Relaxed structures: Pnma Ru4Si3(001) on Fm-3m SrO(100)

4 cells of Ru4Si3(001) on 6 of SrO(100), with [100] along [001]; the film is strained by −0.4% and −3.6% in the plane and +2.5% along its normal. The learned potential PET-MAD placed the film on the substrate, for up to three pairs of terminations. DFT then relaxed up to 6 Å on each side of the interface, with the rest of the substrate held and the rest of the film rigid, and the same atoms of each slab alone.

The interface (42 O, 64 Ru, 48 Si and 42 Sr atoms), relaxed in r2SCAN+rVV10:
196
Lattice="3.6408 3.6408 0 -10.9224 10.9224 0 0 0 48" pbc="T T F"
Sr 0 0 6.914
Sr -3.641 3.641 6.914
Sr 0 3.641 6.914
Sr -7.282 7.282 6.914
Sr -3.641 7.282 6.914
Sr -7.282 10.922 6.914
O -1.821 5.457 6.985
O 1.819 5.457 6.985
O -5.462 9.098 6.985
O -1.821 9.098 6.985
O -9.103 12.738 6.985
O -5.462 12.738 6.985
O -0.001 0.001 9.466
Sr -1.82 1.822 9.464
Sr 1.821 1.822 9.464
O -3.642 3.642 9.466
O -0.001 3.642 9.466
Sr -5.461 5.463 9.464
Sr -1.82 5.463 9.464
O -7.283 7.283 9.466
O -3.642 7.283 9.466
Sr -9.102 9.104 9.464
Sr -5.461 9.104 9.464
O -7.283 10.924 9.466
Sr 0 0 12.046
O -1.82 1.82 12.046
O 1.82 1.82 12.046
Sr -3.641 3.641 12.046
Sr 0 3.641 12.046
O -5.461 5.461 12.046
O -1.82 5.461 12.046
Sr -7.282 7.282 12.046
Sr -3.641 7.282 12.046
O -9.102 9.102 12.046
O -5.461 9.102 12.046
Sr -7.282 10.922 12.046
O 0 0 14.62
Sr -1.82 1.82 14.62
Sr 1.82 1.82 14.62
O -3.641 3.641 14.62
O 0 3.641 14.62
Sr -5.461 5.461 14.62
Sr -1.82 5.461 14.62
O -7.282 7.282 14.62
O -3.641 7.282 14.62
Sr -9.102 9.102 14.62
Sr -5.461 9.102 14.62
O -7.282 10.922 14.62
Sr 0 0 17.195
O -1.82 1.82 17.195
O 1.82 1.82 17.195
Sr -3.641 3.641 17.195
Sr 0 3.641 17.195
O -5.461 5.461 17.195
O -1.82 5.461 17.195
Sr -7.282 7.282 17.195
Sr -3.641 7.282 17.195
O -9.102 9.102 17.195
O -5.461 9.102 17.195
Sr -7.282 10.922 17.195
Sr -1.817 1.823 19.742
Sr 1.811 1.833 19.728
O 0.003 3.643 19.748
Sr -1.807 5.451 19.727
Sr -5.458 9.104 19.726
O -0.034 0.036 19.753
O -3.603 3.606 19.753
Sr -5.42 5.425 19.785
O -7.274 7.289 19.825
O -3.677 7.323 19.77
Sr -9.138 9.143 19.785
O -7.239 10.886 19.77
O 1.789 1.852 22.087
O -1.786 5.428 22.085
O -5.408 5.418 22.245
O -9.143 9.153 22.248
Sr 0.009 3.65 22.297
Sr -3.513 7.157 22.325
Sr -3.648 10.915 22.314
Sr -7.404 11.048 22.325
Sr -0.023 0.029 22.472
Sr -3.611 3.616 22.467
O -5.425 9.135 22.533
O -1.816 1.824 22.729
Si -5.511 9.045 24.221
Ru -1.799 1.834 24.941
Si -0.043 3.574 25.194
Ru -4.734 4.743 25.16
Si -2.826 6.407 25.186
Ru -9.805 9.817 25.159
Si -8.149 11.73 25.186
Ru -7.031 7.523 25.263
Ru -4.007 8.303 25.847
Ru -6.252 10.546 25.849
Ru 1.956 2.786 26.021
Ru -0.853 5.571 26.014
Si -0.035 0.81 26.32
Si -2.832 3.58 26.338
Si -5.731 6.19 26.667
Si -8.361 8.821 26.67
Ru -0.656 2.97 27.325
Ru -3.385 5.735 27.352
Ru -8.816 11.169 27.352
Ru -6.09 8.46 27.52
Ru 1.191 4.824 27.786
Ru -1.608 7.594 27.769
Ru -6.953 12.943 27.771
Ru -4.298 10.253 27.901
Si 1.687 2.576 28.447
Si -1.056 5.314 28.443
Si -3.8 8.013 28.533
Si -6.538 10.751 28.533
Ru 0.024 0.884 29.007
Ru -2.744 3.653 29.008
Ru -5.441 6.37 29.111
Ru -8.179 9.109 29.112
Ru -0.055 3.575 30.036
Si 1.738 5.365 30.117
Ru -2.756 6.313 30.054
Si -0.998 8.069 30.148
Ru -5.508 9.043 30.107
Ru -8.239 11.796 30.054
Si -6.479 13.552 30.149
Si -3.725 10.824 30.189
Si 0.749 1.652 31.32
Si -1.982 4.383 31.32
Si -4.712 7.113 31.32
Si -7.443 9.844 31.32
Ru 2.483 3.378 31.452
Ru -0.248 6.109 31.452
Ru -2.978 8.839 31.452
Ru -5.709 11.57 31.452
Ru -1.242 2.388 32.436
Ru -3.972 5.118 32.436
Ru -6.703 7.849 32.436
Ru -9.433 10.58 32.436
Si 0.491 4.11 32.566
Si -2.24 6.841 32.566
Si -4.97 9.571 32.566
Si -7.701 12.302 32.566
Si 3.137 4.033 33.741
Si 0.406 6.764 33.741
Si -2.324 9.494 33.741
Si -5.055 12.225 33.741
Ru 1.264 2.158 33.839
Ru -1.467 4.888 33.839
Ru -4.198 7.619 33.839
Ru -6.928 10.35 33.839
Ru 1.206 4.832 34.803
Ru -1.525 7.563 34.803
Ru -4.256 10.293 34.803
Ru -6.986 13.024 34.803
Si -0.479 3.148 35.327
Si -3.209 5.879 35.327
Si -5.94 8.61 35.327
Si -8.671 11.34 35.327
Ru 0.042 0.939 36.099
Ru -2.688 3.67 36.099
Ru -5.419 6.4 36.099
Ru -8.149 9.131 36.099
Ru 1.866 2.763 36.55
Ru -0.865 5.494 36.55
Ru -3.595 8.224 36.55
Ru -6.326 10.955 36.55
Si 1.33 4.96 37.369
Si -1.4 7.69 37.369
Si -4.131 10.421 37.369
Si -6.861 13.151 37.369
Ru -0.616 3.014 37.815
Ru -3.346 5.744 37.815
Ru -6.077 8.475 37.815
Ru -8.808 11.205 37.815
Ru 3.099 4 38.759
Ru 0.368 6.73 38.759
Ru -2.362 9.461 38.759
Ru -5.093 12.191 38.759
Si 1.307 2.207 38.894
Si -1.424 4.937 38.894
Si -4.154 7.668 38.894
Si -6.885 10.398 38.894
Si -1.327 2.306 40.115
Ru 0.579 4.21 40.102
Si -4.058 5.036 40.115
Ru -2.151 6.941 40.102
Si -6.788 7.767 40.115
Ru -4.882 9.671 40.102
Si -9.519 10.497 40.115
Ru -7.613 12.402 40.102
Ru 0.676 1.58 41.144
Ru -2.054 4.31 41.144
Ru -4.785 7.041 41.144
Ru -7.515 9.772 41.144
Si 2.595 3.497 41.187
Si -0.135 6.228 41.187
Si -2.866 8.958 41.187
Si -5.596 11.689 41.187

The strained slab of Pnma Ru4Si3(001) alone (64 Ru and 48 Si atoms), relaxed in r2SCAN+rVV10:
112
Lattice="3.6408 3.6408 0 -10.9224 10.9224 0 0 0 30.24" pbc="T T F"
Si -0.091 3.432 7.039
Si -2.926 6.268 7.039
Si -5.552 8.893 7.039
Si -8.387 11.729 7.039
Ru 1.731 5.431 7.209
Ru -0.927 8.09 7.209
Ru -3.73 10.892 7.209
Ru -6.389 13.551 7.209
Ru -1.016 5.342 7.967
Ru -6.477 10.804 7.967
Ru 1.889 2.786 8.054
Ru -3.572 8.248 8.054
Si -0.085 0.812 8.439
Si -5.546 6.274 8.439
Si -2.941 3.417 8.584
Si -8.402 8.879 8.584
Ru -0.647 2.944 9.36
Ru -3.414 5.712 9.36
Ru -6.108 8.405 9.36
Ru -8.876 11.173 9.36
Ru 1.139 4.804 9.803
Ru -1.555 7.498 9.803
Ru -4.322 10.265 9.803
Ru -7.016 12.96 9.803
Si -1.093 5.266 10.446
Si -6.554 10.727 10.446
Si 1.649 2.547 10.492
Si -3.812 8.008 10.492
Ru -0.024 0.873 11.054
Ru -2.726 3.632 11.062
Ru -5.485 6.334 11.054
Ru -8.187 9.094 11.062
Ru -0.06 3.561 12.052
Si 1.703 5.34 12.142
Ru -2.798 6.299 12.052
Si -1.018 8.06 12.142
Ru -5.521 9.023 12.052
Si -3.758 10.801 12.142
Ru -8.259 11.761 12.052
Si -6.479 13.521 12.142
Si 0.728 1.63 13.31
Si -2.003 4.361 13.31
Si -4.734 7.091 13.31
Si -7.464 9.822 13.31
Ru 2.462 3.356 13.441
Ru -0.269 6.087 13.441
Ru -3 8.817 13.441
Ru -5.73 11.548 13.441
Ru -1.263 2.366 14.426
Ru -3.994 5.096 14.426
Ru -6.724 7.827 14.426
Ru -9.455 10.558 14.426
Si 0.469 4.088 14.556
Si -2.261 6.819 14.556
Si -4.992 9.549 14.556
Si -7.722 12.28 14.556
Si 3.116 4.011 15.731
Si 0.385 6.742 15.731
Si -2.346 9.472 15.731
Si -5.076 12.203 15.731
Ru 1.242 2.136 15.828
Ru -1.488 4.866 15.828
Ru -4.219 7.597 15.828
Ru -6.949 10.328 15.828
Ru 1.184 4.81 16.793
Ru -1.546 7.541 16.793
Ru -4.277 10.271 16.793
Ru -7.008 13.002 16.793
Si -0.5 3.126 17.316
Si -3.231 5.857 17.316
Si -5.962 8.588 17.316
Si -8.692 11.318 17.316
Ru 0.021 0.917 18.089
Ru -2.71 3.648 18.089
Ru -5.44 6.378 18.089
Ru -8.171 9.109 18.089
Ru 1.844 2.741 18.54
Ru -0.886 5.472 18.54
Ru -3.617 8.202 18.54
Ru -6.348 10.933 18.54
Si 1.309 4.938 19.359
Si -1.422 7.668 19.359
Si -4.152 10.399 19.359
Si -6.883 13.129 19.359
Ru -0.637 2.992 19.804
Ru -3.368 5.722 19.804
Ru -6.098 8.453 19.804
Ru -8.829 11.183 19.804
Ru 3.078 3.978 20.749
Ru 0.347 6.708 20.749
Ru -2.384 9.439 20.749
Ru -5.114 12.169 20.749
Si 1.286 2.184 20.884
Si -1.445 4.915 20.884
Si -4.176 7.646 20.884
Si -6.906 10.376 20.884
Si -1.349 2.284 22.105
Ru 0.558 4.188 22.092
Si -4.079 5.014 22.105
Ru -2.173 6.918 22.092
Si -6.81 7.745 22.105
Ru -4.903 9.649 22.092
Si -9.54 10.475 22.105
Ru -7.634 12.38 22.092
Ru 0.655 1.558 23.134
Ru -2.075 4.288 23.134
Ru -4.806 7.019 23.134
Ru -7.537 9.75 23.134
Si 2.574 3.475 23.177
Si -0.157 6.206 23.177
Si -2.887 8.936 23.177
Si -5.618 11.667 23.177

The interface (42 O, 64 Ru, 48 Si and 42 Sr atoms), relaxed in r2SCAN+rVV10:
196
Lattice="3.6408 3.6408 0 -10.9224 10.9224 0 0 0 48" pbc="T T F"
Sr 0 0 6.807
Sr -3.641 3.641 6.807
Sr 0 3.641 6.807
Sr -7.282 7.282 6.807
Sr -3.641 7.282 6.807
Sr -7.282 10.922 6.807
O -1.821 5.457 6.878
O 1.819 5.457 6.878
O -5.462 9.098 6.878
O -1.821 9.098 6.878
O -9.103 12.738 6.878
O -5.462 12.738 6.878
O -0.001 0.001 9.358
Sr -1.82 1.822 9.357
Sr 1.821 1.822 9.357
O -3.642 3.642 9.358
O -0.001 3.642 9.358
Sr -5.461 5.463 9.357
Sr -1.82 5.463 9.357
O -7.283 7.283 9.358
O -3.642 7.283 9.358
Sr -9.102 9.104 9.357
Sr -5.461 9.104 9.357
O -7.283 10.924 9.358
Sr 0 0 11.938
O -1.82 1.82 11.938
O 1.82 1.82 11.938
Sr -3.641 3.641 11.938
Sr 0 3.641 11.938
O -5.461 5.461 11.938
O -1.82 5.461 11.938
Sr -7.282 7.282 11.938
Sr -3.641 7.282 11.938
O -9.102 9.102 11.938
O -5.461 9.102 11.938
Sr -7.282 10.922 11.938
O 0 0 14.513
Sr -1.82 1.82 14.513
Sr 1.82 1.82 14.513
O -3.641 3.641 14.513
O 0 3.641 14.513
Sr -5.461 5.461 14.513
Sr -1.82 5.461 14.513
O -7.282 7.282 14.513
O -3.641 7.282 14.513
Sr -9.102 9.102 14.513
Sr -5.461 9.102 14.513
O -7.282 10.922 14.513
Sr 0 0 17.087
O -1.82 1.82 17.087
O 1.82 1.82 17.087
Sr -3.641 3.641 17.087
Sr 0 3.641 17.087
O -5.461 5.461 17.087
O -1.82 5.461 17.087
Sr -7.282 7.282 17.087
Sr -3.641 7.282 17.087
O -9.102 9.102 17.087
O -5.461 9.102 17.087
Sr -7.282 10.922 17.087
Sr 1.837 5.439 19.635
Sr -5.436 5.469 19.611
Sr -9.101 12.727 19.644
Sr -5.469 12.745 19.637
O 0.042 3.59 19.654
O -3.668 3.681 19.672
Sr -1.771 5.423 19.668
O -7.225 7.236 19.676
O -3.617 7.292 19.71
Sr -5.485 9.136 19.672
O -7.315 10.946 19.654
O -7.281 14.548 19.668
O 1.843 5.394 22.004
O -5.497 12.735 22.002
O -1.785 5.441 22.084
O -5.455 9.103 22.098
Sr -3.581 7.307 22.185
Sr -3.489 3.512 22.267
Sr 0.025 3.61 22.341
Sr -7.38 7.4 22.26
Sr -7.285 14.533 22.262
Sr -7.282 10.915 22.353
O -5.353 5.518 22.538
O -9.146 12.659 22.663
Si -5.34 5.491 24.224
Ru -9.131 12.608 24.879
Ru -3.312 7.484 25.094
Ru -6.388 9.708 25.145
Ru -1.103 4.402 25.16
Si 0.741 6.118 25.181
Si -4.674 11.538 25.189
Si -7.435 14.283 25.218
Ru -3.978 4.558 25.9
Ru -6.24 6.826 25.923
Ru -0.861 1.757 26.137
Si 0.972 3.596 26.082
Ru -9.031 9.944 26.116
Si -7.207 11.77 26.072
Si -1.847 6.249 26.314
Si -4.552 8.949 26.312
Si -1.699 3.675 27.416
Si -7.114 9.089 27.4
Si -9.81 11.901 27.401
Ru 0.185 5.598 27.48
Si -4.445 6.345 27.498
Ru -5.202 10.983 27.477
Ru -7.989 13.714 27.466
Ru -2.548 8.243 27.655
Ru 0.281 2.912 28.456
Ru -2.499 5.559 28.486
Ru -5.23 8.296 28.484
Ru -7.884 11.06 28.455
Si 1.952 4.543 28.967
Si -6.259 12.729 28.989
Si -0.819 7.225 29.077
Si -3.566 9.975 29.071
Ru -10.408 11.307 29.725
Ru -2.211 3.085 29.77
Ru -4.962 5.832 29.812
Ru -7.703 8.577 29.767
Ru -0.406 4.923 30.246
Ru -3.136 7.654 30.246
Ru -5.867 10.385 30.246
Ru -8.598 13.115 30.246
Si 0.113 2.711 31.018
Si -2.618 5.442 31.018
Si -5.348 8.172 31.018
Si -8.079 10.903 31.018
Ru 2.071 4.67 31.544
Ru -0.66 7.401 31.544
Ru -3.391 10.132 31.544
Ru -6.121 12.862 31.544
Ru -1.627 3.704 32.506
Ru -4.358 6.434 32.506
Ru -7.088 9.165 32.506
Ru -9.819 11.896 32.506
Si 0.137 5.465 32.605
Si -2.594 8.196 32.605
Si -5.324 10.927 32.605
Si -8.055 13.657 32.605
Si -0.856 1.748 33.78
Si -3.587 4.478 33.78
Si -6.317 7.209 33.78
Si -9.048 9.94 33.78
Ru 0.878 3.474 33.911
Ru -1.852 6.204 33.911
Ru -4.583 8.935 33.911
Ru -7.314 11.665 33.911
Ru 0.794 6.124 34.896
Ru -1.936 8.855 34.896
Ru -4.667 11.585 34.896
Ru -7.397 14.316 34.896
Si -1.114 4.205 35.025
Si -3.845 6.936 35.025
Si -6.575 9.667 35.025
Si -9.306 12.397 35.025
Si 1.532 4.129 36.2
Si -1.198 6.859 36.2
Si -3.929 9.59 36.2
Si -6.66 12.32 36.2
Ru -0.341 2.253 36.298
Ru -3.072 4.984 36.298
Ru -5.802 7.714 36.298
Ru -8.533 10.445 36.298
Ru -0.395 4.93 37.263
Ru -3.126 7.66 37.263
Ru -5.857 10.391 37.263
Ru -8.587 13.122 37.263
Si -2.063 3.26 37.825
Si -4.793 5.99 37.825
Si -7.524 8.721 37.825
Si -10.255 11.452 37.825
Ru 2.072 4.665 38.531
Ru -0.658 7.396 38.531
Ru -3.389 10.126 38.531
Ru -6.119 12.857 38.531
Ru 0.253 2.845 38.958
Ru -2.478 5.576 38.958
Ru -5.208 8.307 38.958
Ru -7.939 11.037 38.958
Si -0.262 5.063 39.813
Si -2.992 7.794 39.813
Si -5.723 10.524 39.813
Si -8.453 13.255 39.813
Ru -2.212 3.113 40.308
Ru -4.942 5.843 40.308
Ru -7.673 8.574 40.308
Ru -10.403 11.305 40.308
Ru 1.451 4.048 41.138
Ru -1.28 6.779 41.138
Ru -4.01 9.509 41.138
Ru -6.741 12.24 41.138
Si -0.268 2.329 41.29
Si -2.998 5.06 41.29
Si -5.729 7.79 41.29
Si -8.459 10.521 41.29

The strained slab of Pnma Ru4Si3(001) alone (64 Ru and 48 Si atoms), relaxed in r2SCAN+rVV10:
112
Lattice="3.6408 3.6408 0 -10.9224 10.9224 0 0 0 30.24" pbc="T T F"
Si 0.757 6.008 6.998
Si -1.974 8.738 6.998
Si -4.704 11.469 6.998
Si -7.435 14.199 6.998
Ru -0.978 4.273 7.071
Ru -3.708 7.004 7.071
Ru -6.439 9.734 7.071
Ru -9.169 12.465 7.071
Ru -0.851 1.669 8.018
Ru -3.582 4.399 8.018
Ru -6.312 7.13 8.018
Ru -9.043 9.861 8.018
Si 1.034 3.554 8.106
Si -1.696 6.285 8.106
Si -4.427 9.016 8.106
Si -7.157 11.746 8.106
Si -1.617 3.634 9.338
Si -4.347 6.364 9.338
Si -7.078 9.095 9.338
Si -9.809 11.826 9.338
Ru 0.25 5.501 9.424
Ru -2.48 8.232 9.424
Ru -5.211 10.962 9.424
Ru -7.941 13.693 9.424
Ru 0.307 2.828 10.389
Ru -2.423 5.558 10.389
Ru -5.154 8.289 10.389
Ru -7.884 11.019 10.389
Si 1.982 4.502 10.904
Si -0.749 7.232 10.904
Si -3.479 9.963 10.904
Si -6.21 12.693 10.904
Ru -2.175 3.075 11.675
Ru -4.906 5.806 11.675
Ru -7.636 8.537 11.675
Ru -10.367 11.267 11.675
Ru -0.355 4.895 12.141
Ru -3.086 7.626 12.141
Ru -5.816 10.356 12.141
Ru -8.547 13.087 12.141
Si 0.163 2.683 12.913
Si -2.567 5.413 12.913
Si -5.298 8.144 12.913
Si -8.028 10.874 12.913
Ru 2.121 4.642 13.439
Ru -0.61 7.373 13.439
Ru -3.34 10.103 13.439
Ru -6.071 12.834 13.439
Ru -1.577 3.675 14.401
Ru -4.307 6.406 14.401
Ru -7.038 9.137 14.401
Ru -9.768 11.867 14.401
Si 0.188 5.437 14.5
Si -2.543 8.168 14.5
Si -5.274 10.898 14.5
Si -8.004 13.629 14.5
Si -0.805 1.719 15.675
Si -3.536 4.45 15.675
Si -6.267 7.181 15.675
Si -8.997 9.911 15.675
Ru 0.929 3.445 15.806
Ru -1.802 6.176 15.806
Ru -4.532 8.906 15.806
Ru -7.263 11.637 15.806
Ru 0.845 6.096 16.791
Ru -1.886 8.826 16.791
Ru -4.616 11.557 16.791
Ru -7.347 14.287 16.791
Si -1.063 4.177 16.92
Si -3.794 6.908 16.92
Si -6.525 9.638 16.92
Si -9.255 12.369 16.92
Si 1.583 4.1 18.095
Si -1.148 6.831 18.095
Si -3.878 9.561 18.095
Si -6.609 12.292 18.095
Ru -0.291 2.225 18.193
Ru -3.021 4.955 18.193
Ru -5.752 7.686 18.193
Ru -8.482 10.417 18.193
Ru -0.345 4.902 19.158
Ru -3.076 7.632 19.158
Ru -5.806 10.363 19.158
Ru -8.537 13.093 19.158
Si -2.012 3.231 19.72
Si -4.743 5.962 19.72
Si -7.473 8.693 19.72
Si -10.204 11.423 19.72
Ru 2.123 4.637 20.426
Ru -0.608 7.367 20.426
Ru -3.338 10.098 20.426
Ru -6.069 12.829 20.426
Ru 0.304 2.817 20.853
Ru -2.427 5.548 20.853
Ru -5.158 8.278 20.853
Ru -7.888 11.009 20.853
Si -0.211 5.035 21.708
Si -2.942 7.765 21.708
Si -5.672 10.496 21.708
Si -8.403 13.226 21.708
Ru -2.161 3.084 22.203
Ru -4.892 5.815 22.203
Ru -7.622 8.545 22.203
Ru -10.353 11.276 22.203
Ru 1.502 4.02 23.033
Ru -1.229 6.75 23.033
Ru -3.96 9.481 23.033
Ru -6.69 12.212 23.033
Si -0.217 2.301 23.185
Si -2.948 5.031 23.185
Si -5.678 7.762 23.185
Si -8.409 10.493 23.185

The interface (42 O, 64 Ru, 48 Si and 42 Sr atoms), relaxed in r2SCAN+rVV10:
196
Lattice="3.6408 3.6408 0 -10.9224 10.9224 0 0 0 48" pbc="T T F"
Sr 0 0 6.884
Sr -3.641 3.641 6.884
Sr 0 3.641 6.884
Sr -7.282 7.282 6.884
Sr -3.641 7.282 6.884
Sr -7.282 10.922 6.884
O -1.821 5.457 6.955
O 1.819 5.457 6.955
O -5.462 9.098 6.955
O -1.821 9.098 6.955
O -9.103 12.738 6.955
O -5.462 12.738 6.955
O -0.001 0.001 9.435
Sr -1.82 1.822 9.434
Sr 1.821 1.822 9.434
O -3.642 3.642 9.435
O -0.001 3.642 9.435
Sr -5.461 5.463 9.434
Sr -1.82 5.463 9.434
O -7.283 7.283 9.435
O -3.642 7.283 9.435
Sr -9.102 9.104 9.434
Sr -5.461 9.104 9.434
O -7.283 10.924 9.435
Sr 0 0 12.015
O -1.82 1.82 12.015
O 1.82 1.82 12.015
Sr -3.641 3.641 12.015
Sr 0 3.641 12.015
O -5.461 5.461 12.015
O -1.82 5.461 12.015
Sr -7.282 7.282 12.015
Sr -3.641 7.282 12.015
O -9.102 9.102 12.015
O -5.461 9.102 12.015
Sr -7.282 10.922 12.015
O 0 0 14.59
Sr -1.82 1.82 14.59
Sr 1.82 1.82 14.59
O -3.641 3.641 14.59
O 0 3.641 14.59
Sr -5.461 5.461 14.59
Sr -1.82 5.461 14.59
O -7.282 7.282 14.59
O -3.641 7.282 14.59
Sr -9.102 9.102 14.59
Sr -5.461 9.102 14.59
O -7.282 10.922 14.59
Sr 0 0 17.164
O -1.82 1.82 17.164
O 1.82 1.82 17.164
Sr -3.641 3.641 17.164
Sr 0 3.641 17.164
O -5.461 5.461 17.164
O -1.82 5.461 17.164
Sr -7.282 7.282 17.164
Sr -3.641 7.282 17.164
O -9.102 9.102 17.164
O -5.461 9.102 17.164
Sr -7.282 10.922 17.164
Sr 1.817 1.825 19.715
O -3.647 3.647 19.744
O -0.001 3.64 19.725
Sr -5.482 5.485 19.732
Sr -1.816 5.458 19.713
Sr 1.819 5.459 19.712
O -7.281 7.282 19.712
Sr -9.078 9.081 19.733
Sr -5.46 9.102 19.741
O -10.915 10.915 19.745
O -3.593 7.237 19.754
O -7.325 10.97 19.755
O -1.819 1.822 22.063
O -5.464 9.098 22.145
O -5.457 5.456 22.15
O -5.466 12.747 22.152
Sr -0.009 3.632 22.324
Sr -3.647 3.655 22.291
Sr -3.656 7.306 22.325
Sr -10.908 10.916 22.294
Sr -7.256 10.906 22.325
Sr -7.28 7.282 22.4
O 1.765 1.874 22.643
O -1.768 5.408 22.643
Ru 1.521 2.248 24.812
Ru -1.4 5.169 24.811
Si -2.301 9.448 25.128
Si -5.126 12.27 25.127
Si -0.479 0.48 25.154
Si -3.172 3.172 25.154
Ru -4.159 7.746 25.239
Ru -6.829 10.415 25.241
Si 0.633 4.282 25.697
Si -2.101 6.985 26.122
Si -7.588 12.472 26.127
Ru -1.105 2.546 26.226
Ru -3.903 5.165 26.316
Ru -6.719 7.854 26.302
Si -4.838 9.735 26.267
Ru -9.408 10.667 26.316
Ru 2.471 3.509 27.318
Ru -0.143 6.122 27.318
Si 0.799 1.754 27.45
Ru -2.864 8.914 27.45
Si -1.897 4.449 27.452
Si -4.663 7.171 27.511
Si -7.402 9.909 27.513
Ru -5.658 11.708 27.452
Si 1.8 5.451 28.603
Si -0.918 8.141 28.614
Si -3.654 10.918 28.637
Si -6.432 13.655 28.615
Ru -2.685 6.366 28.73
Ru -5.441 9.131 28.729
Ru -8.208 11.889 28.73
Ru -0.001 3.65 28.782
Ru 0.059 0.994 29.705
Ru -2.657 3.71 29.705
Ru -5.35 6.471 29.73
Ru -8.101 9.223 29.73
Si 1.744 2.667 30.244
Si -0.983 5.394 30.244
Si -3.675 8.152 30.194
Si -6.42 10.898 30.192
Ru 1.238 4.888 30.98
Ru -1.492 7.619 30.98
Ru -4.223 10.349 30.98
Ru -6.953 13.08 30.98
Ru -0.583 3.068 31.439
Ru -3.313 5.799 31.439
Ru -6.044 8.529 31.439
Ru -8.774 11.26 31.439
Si -0.064 0.856 32.211
Si -2.795 3.586 32.211
Si -5.525 6.317 32.211
Si -8.256 9.047 32.211
Ru 1.893 2.815 32.737
Ru -0.837 5.545 32.737
Ru -3.568 8.276 32.737
Ru -6.298 11.007 32.737
Ru -1.804 1.848 33.699
Ru -4.535 4.579 33.699
Ru -7.265 7.309 33.699
Ru -9.996 10.04 33.699
Si -0.04 3.61 33.798
Si -2.771 6.341 33.798
Si -5.501 9.071 33.798
Si -8.232 11.802 33.798
Si 2.608 3.533 34.972
Si -0.123 6.264 34.972
Si -2.853 8.994 34.972
Si -5.584 11.725 34.972
Ru 0.701 1.618 35.104
Ru -2.029 4.349 35.104
Ru -4.76 7.079 35.104
Ru -7.491 9.81 35.104
Ru 0.617 4.269 36.089
Ru -2.113 6.999 36.089
Ru -4.844 9.73 36.089
Ru -7.574 12.46 36.089
Si -1.291 2.35 36.218
Si -4.022 5.08 36.218
Si -6.752 7.811 36.218
Si -9.483 10.542 36.218
Si 1.343 2.262 37.365
Si -1.387 4.993 37.365
Si -4.118 7.723 37.365
Si -6.848 10.454 37.365
Ru 3.122 4.039 37.48
Ru 0.392 6.769 37.48
Ru -2.339 9.5 37.48
Ru -5.07 12.231 37.48
Ru -0.593 3.056 38.441
Ru -3.323 5.787 38.441
Ru -6.054 8.517 38.441
Ru -8.784 11.248 38.441
Si 1.312 4.958 38.818
Si -1.419 7.689 38.818
Si -4.149 10.419 38.818
Si -6.88 13.15 38.818
Ru 1.858 2.776 39.701
Ru -0.872 5.507 39.701
Ru -3.603 8.237 39.701
Ru -6.333 10.968 39.701
Ru 0.044 0.957 40.202
Ru -2.687 3.688 40.202
Ru -5.417 6.418 40.202
Ru -8.148 9.149 40.202
Si -0.303 3.345 40.902
Si -3.034 6.076 40.902
Si -5.764 8.806 40.902
Si -8.495 11.537 40.902
Ru 1.406 5.05 41.171
Ru -1.325 7.78 41.171
Ru -4.056 10.511 41.171
Ru -6.786 13.242 41.171
